Relaxed surfaces of NiZnO2 (P4/mmm)

Miller indices refer to the conventional cell with roughly a = 3.0 Å, c = 4.2 Å. A slab's termination, or an adsorbate's site, needn't be the most stable one. Unless it was free, the lattice is the bulk crystal's, which may come from another functional.

A (001) slab (6 Ni, 12 O and 6 Zn atoms), relaxed in r2SCAN+U with the first 8 atoms held:
24
Lattice="2.9888 0 0 0 5.9735 0 0 0 24.5396" pbc="T T F"
O 0 0 11.214
Zn 1.494 1.493 11.214
O 0 2.987 11.214
Zn 1.494 4.48 11.214
Ni 0 0 13.326
O 1.494 1.493 13.326
Ni 0 2.987 13.326
O 1.494 4.48 13.326
O 0 0 6.983
Zn 1.494 1.493 7.013
O 0 2.987 6.983
Zn 1.494 4.48 7.013
Ni 0 0 9.095
O 1.494 1.493 9.103
Ni 0 2.987 9.095
O 1.494 4.48 9.103
O 0 0 15.429
Zn 1.494 1.493 15.449
O 0 2.987 15.429
Zn 1.494 4.48 15.449
Ni 0 0 17.499
O 1.494 1.493 17.543
Ni 0 2.987 17.499
O 1.494 4.48 17.543

A (110) slab (10 Ni, 20 O and 10 Zn atoms), relaxed in r2SCAN+U:
40
Lattice="5.9745 0 0 0.0021 5.9745 0 0 0 22.4307" pbc="T T F"
Ni 0.002 0.002 7.043
Zn 2.988 0.001 7.004
O 1.495 1.494 7.017
O 4.482 1.494 6.962
Zn 0.002 2.988 7.004
Ni 2.99 2.989 7.043
O 1.496 4.481 6.962
O 4.483 4.482 7.017
Ni 1.493 1.492 9.103
Zn 4.48 1.492 9.085
O 2.986 2.985 9.107
O 5.974 2.986 9.108
Zn 1.494 4.48 9.085
Ni 4.481 4.48 9.103
O 2.988 5.973 9.108
O 5.975 5.973 9.107
O 1.492 1.492 11.215
O 4.479 1.492 11.215
Ni 2.986 2.985 11.215
Zn 5.973 2.985 11.215
O 1.493 4.479 11.215
O 4.48 4.479 11.215
Zn 2.987 5.972 11.215
Ni 5.975 5.972 11.215
Ni 1.491 1.491 13.328
Zn 4.478 1.491 13.346
O 2.986 2.985 13.324
O 5.973 2.984 13.323
Zn 1.492 4.478 13.346
Ni 4.48 4.478 13.328
O 2.986 5.972 13.323
O 5.974 5.972 13.324
O 1.489 1.489 15.414
Ni 2.982 2.981 15.387
Zn 5.971 2.982 15.427
O 4.478 4.476 15.414
Zn 2.985 5.97 15.427
Ni 5.971 5.969 15.387
O 4.477 1.489 15.469
O 1.49 4.476 15.469
